Relaxed structures from a DFT study of pyridine adsorbed on bare AlN(10-10)

They can include metastable forms and reference structures, such as a clean host or a free molecule. Learned potentials proposed many of the starting structures, and made any amorphous part.

A slab (Al48C5H5N49), relaxed in r2SCAN+rVV10 with the first 48 atoms held:
107
Lattice="10.556 0 0 -4.6852 8.7729 0 0 0 30" pbc="T T F"
N 8.3 0.931 5.001
N 0.482 2.393 5
N 3.22 3.856 5
N 5.958 5.318 5
N -1.861 6.78 5
N 0.877 8.242 5
Al 1.306 0.851 5.201
Al 4.044 2.313 5.201
Al 6.782 3.775 5.202
Al -1.037 5.237 5.201
Al 1.701 6.699 5.201
Al 4.439 8.161 5.201
Al 6.656 0.716 5.763
N 3.024 0.928 5.84
Al -1.162 2.178 5.763
N 5.762 2.39 5.841
Al 1.576 3.64 5.763
N -2.057 3.853 5.841
Al 4.313 5.102 5.763
N 0.681 5.315 5.84
Al -3.505 6.564 5.763
N 3.419 6.777 5.84
Al -0.767 8.026 5.763
N -4.399 8.239 5.84
N 6.92 0.221 7.64
N -0.898 1.683 7.64
N 1.84 3.146 7.64
N 4.577 4.608 7.64
N -3.241 6.07 7.64
N -0.503 7.532 7.64
Al -0.009 0.019 7.68
Al 2.728 1.482 7.68
Al 5.466 2.944 7.681
Al -2.352 4.406 7.681
Al 0.386 5.868 7.68
Al 3.123 7.33 7.68
Al 5.277 0.003 8.512
N 1.644 0.218 8.535
Al 8.015 1.465 8.512
N 4.381 1.681 8.535
Al 0.197 2.927 8.512
N 7.119 3.143 8.536
Al 2.934 4.389 8.512
N -0.699 4.605 8.535
Al 5.673 5.851 8.512
N 2.038 6.067 8.535
Al -2.146 7.314 8.512
N 4.777 7.529 8.535
Al 1.37 0.731 10.345
N 8.286 0.946 10.319
Al 4.109 2.195 10.344
N 0.472 2.412 10.32
Al 6.841 3.664 10.347
N 3.215 3.876 10.319
Al -0.977 5.126 10.343
N 5.955 5.343 10.329
Al 1.759 6.588 10.346
N -1.87 6.797 10.32
Al 4.501 8.041 10.344
N 0.857 8.259 10.329
Al 6.632 0.748 11.172
N 3.015 0.953 11.21
Al 9.369 2.212 11.163
N 5.75 2.416 11.224
Al 1.56 3.679 11.163
N -2.07 3.878 11.218
Al 4.3 5.14 11.172
N 0.667 5.34 11.218
Al -3.507 6.605 11.204
N 3.403 6.801 11.223
Al -0.801 8.05 11.204
N 6.141 8.26 11.209
N 6.926 0.199 13.014
N 9.657 1.654 12.992
N 1.864 3.129 12.992
N 4.592 4.59 13.014
N -3.214 6.065 13.038
N -0.515 7.507 13.039
Al 2.743 1.444 13.071
Al 5.481 2.913 13.101
Al -2.338 4.382 13.088
Al 0.397 5.843 13.088
Al 3.14 7.3 13.101
Al -4.672 8.759 13.071
Al 5.203 0.117 13.643
Al 7.947 1.587 13.636
Al 0.148 3.018 13.611
Al 2.871 4.514 13.636
Al 5.619 5.976 13.642
N 1.633 0.237 13.836
N 4.384 1.664 13.866
N 7.13 3.131 13.872
N -0.675 4.559 13.851
N 2.042 6.052 13.872
Al -2.205 7.422 13.865
N 4.788 7.518 13.866
H -1.077 5.268 15.731
N -2.032 7.09 15.847
H 1.707 0.116 16.061
C -1.469 6.013 16.428
C -2.545 8.066 16.624
C -1.404 5.885 17.805
C -2.507 7.995 18.003
H -0.944 5.004 18.231
H 1.756 0.028 18.589
C -1.928 6.887 18.607
H -1.886 6.808 19.687

A slab (Al48C5H5N49), relaxed in r2SCAN+rVV10 with the first 48 atoms held:
107
Lattice="10.556 0 0 -4.6852 8.7729 0 0 0 30" pbc="T T F"
N 8.3 0.931 5.001
N 0.482 2.393 5
N 3.22 3.856 5
N 5.958 5.318 5
N -1.861 6.78 5
N 0.877 8.242 5
Al 1.306 0.851 5.201
Al 4.044 2.313 5.201
Al 6.782 3.775 5.202
Al -1.037 5.237 5.201
Al 1.701 6.699 5.201
Al 4.439 8.161 5.201
Al 6.656 0.716 5.763
N 3.024 0.928 5.84
Al -1.162 2.178 5.763
N 5.762 2.39 5.841
Al 1.576 3.64 5.763
N -2.057 3.853 5.841
Al 4.313 5.102 5.763
N 0.681 5.315 5.84
Al -3.505 6.564 5.763
N 3.419 6.777 5.84
Al -0.767 8.026 5.763
N -4.399 8.239 5.84
N 6.92 0.221 7.64
N -0.898 1.683 7.64
N 1.84 3.146 7.64
N 4.577 4.608 7.64
N -3.241 6.07 7.64
N -0.503 7.532 7.64
Al -0.009 0.019 7.68
Al 2.728 1.482 7.68
Al 5.466 2.944 7.681
Al -2.352 4.406 7.681
Al 0.386 5.868 7.68
Al 3.123 7.33 7.68
Al 5.277 0.003 8.512
N 1.644 0.218 8.535
Al 8.015 1.465 8.512
N 4.381 1.681 8.535
Al 0.197 2.927 8.512
N 7.119 3.143 8.536
Al 2.934 4.389 8.512
N -0.699 4.605 8.535
Al 5.673 5.851 8.512
N 2.038 6.067 8.535
Al -2.146 7.314 8.512
N 4.777 7.529 8.535
Al 1.369 0.73 10.345
N 8.281 0.948 10.328
Al 4.108 2.193 10.346
N 0.468 2.407 10.319
Al 6.847 3.656 10.345
N 3.21 3.873 10.321
Al -0.977 5.126 10.346
N 5.954 5.337 10.319
Al 1.761 6.587 10.343
N -1.863 6.806 10.329
Al 4.498 8.049 10.346
N 0.868 8.258 10.321
Al 6.623 0.739 11.203
N 3.01 0.949 11.212
Al 9.37 2.209 11.171
N 5.753 2.414 11.21
Al 1.553 3.673 11.163
N -2.067 3.878 11.224
Al 4.298 5.141 11.163
N 0.667 5.339 11.216
Al -3.518 6.601 11.173
N 3.405 6.802 11.217
Al -0.768 8.068 11.205
N 6.142 8.262 11.223
N 6.91 0.196 13.035
N 9.666 1.66 13.014
N 1.841 3.114 12.993
N 4.603 4.59 12.993
N -3.225 6.05 13.016
N -0.475 7.525 13.041
Al 2.755 1.446 13.077
Al 5.482 2.903 13.072
Al -2.336 4.373 13.103
Al 0.399 5.841 13.082
Al 3.135 7.305 13.089
Al -4.677 8.761 13.1
Al 7.943 1.576 13.641
Al 0.131 3.046 13.637
Al 2.888 4.478 13.612
Al 5.609 5.975 13.636
Al -2.199 7.437 13.644
N 4.376 1.697 13.842
N 2.062 6.019 13.846
Al 5.222 0.108 13.866
N 1.655 0.205 13.865
N 7.123 3.123 13.869
N -0.686 4.592 13.873
N 4.78 7.513 13.871
H 1.448 6.61 15.708
N 0.77 8.551 15.841
H 4.809 1.704 16.077
C 1.184 7.403 16.411
C 5.151 0.831 16.626
C 1.3 7.277 17.784
C 5.262 0.771 18.003
H 1.631 6.335 18.201
H 5.017 1.643 18.594
C 0.996 8.36 18.595
H 1.085 8.286 19.672

A slab (Al48C5H5N49), relaxed in r2SCAN+rVV10 with the first 48 atoms held:
107
Lattice="10.556 0 0 -4.6852 8.7729 0 0 0 30" pbc="T T F"
N 8.3 0.931 5.001
N 0.482 2.393 5
N 3.22 3.856 5
N 5.958 5.318 5
N -1.861 6.78 5
N 0.877 8.242 5
Al 1.306 0.851 5.201
Al 4.044 2.313 5.201
Al 6.782 3.775 5.202
Al -1.037 5.237 5.201
Al 1.701 6.699 5.201
Al 4.439 8.161 5.201
Al 6.656 0.716 5.763
N 3.024 0.928 5.84
Al -1.162 2.178 5.763
N 5.762 2.39 5.841
Al 1.576 3.64 5.763
N -2.057 3.853 5.841
Al 4.313 5.102 5.763
N 0.681 5.315 5.84
Al -3.505 6.564 5.763
N 3.419 6.777 5.84
Al -0.767 8.026 5.763
N -4.399 8.239 5.84
N 6.92 0.221 7.64
N -0.898 1.683 7.64
N 1.84 3.146 7.64
N 4.577 4.608 7.64
N -3.241 6.07 7.64
N -0.503 7.532 7.64
Al -0.009 0.019 7.68
Al 2.728 1.482 7.68
Al 5.466 2.944 7.681
Al -2.352 4.406 7.681
Al 0.386 5.868 7.68
Al 3.123 7.33 7.68
Al 5.277 0.003 8.512
N 1.644 0.218 8.535
Al 8.015 1.465 8.512
N 4.381 1.681 8.535
Al 0.197 2.927 8.512
N 7.119 3.143 8.536
Al 2.934 4.389 8.512
N -0.699 4.605 8.535
Al 5.673 5.851 8.512
N 2.038 6.067 8.535
Al -2.146 7.314 8.512
N 4.777 7.529 8.535
Al 1.37 0.731 10.346
N 8.288 0.946 10.319
Al 4.109 2.195 10.344
N 0.474 2.411 10.32
Al 6.841 3.663 10.346
N 3.215 3.875 10.319
Al -0.976 5.125 10.343
N 5.955 5.343 10.329
Al 1.76 6.587 10.347
N -1.87 6.796 10.32
Al 4.503 8.041 10.345
N 0.859 8.259 10.327
Al 6.634 0.748 11.17
N 3.016 0.953 11.209
Al 9.373 2.21 11.164
N 5.75 2.416 11.226
Al 1.56 3.679 11.165
N -2.07 3.876 11.214
Al 4.3 5.139 11.172
N 0.667 5.339 11.219
Al -3.507 6.606 11.204
N 3.404 6.8 11.222
Al -0.799 8.05 11.199
N -4.412 8.261 11.213
N 6.929 0.2 13.012
N 9.663 1.653 12.995
N 1.864 3.128 12.996
N 4.593 4.587 13.016
N -3.214 6.061 13.04
N -0.51 7.508 13.027
Al 2.744 1.441 13.071
Al 5.482 2.911 13.105
Al -2.338 4.378 13.077
Al 0.395 5.843 13.093
Al 3.141 7.3 13.098
Al -4.664 8.758 13.081
Al 5.206 0.114 13.636
Al 7.952 1.585 13.636
Al 0.148 3.021 13.618
Al 2.87 4.515 13.636
Al 5.618 5.976 13.642
N 1.644 0.23 13.845
N 4.385 1.66 13.873
N 7.133 3.13 13.874
N -0.681 4.56 13.851
N 2.042 6.053 13.87
Al -2.197 7.414 13.857
N 4.788 7.516 13.863
H -1.658 5.038 15.734
N -1.901 7.082 15.817
H 2.591 0.341 16.021
C -1.715 5.888 16.407
C -1.905 8.198 16.572
C -1.538 5.775 17.776
C -1.706 8.154 17.939
H -1.402 4.794 18.212
H 2.985 0.303 18.505
C -1.526 6.923 18.554
H -1.377 6.86 19.626
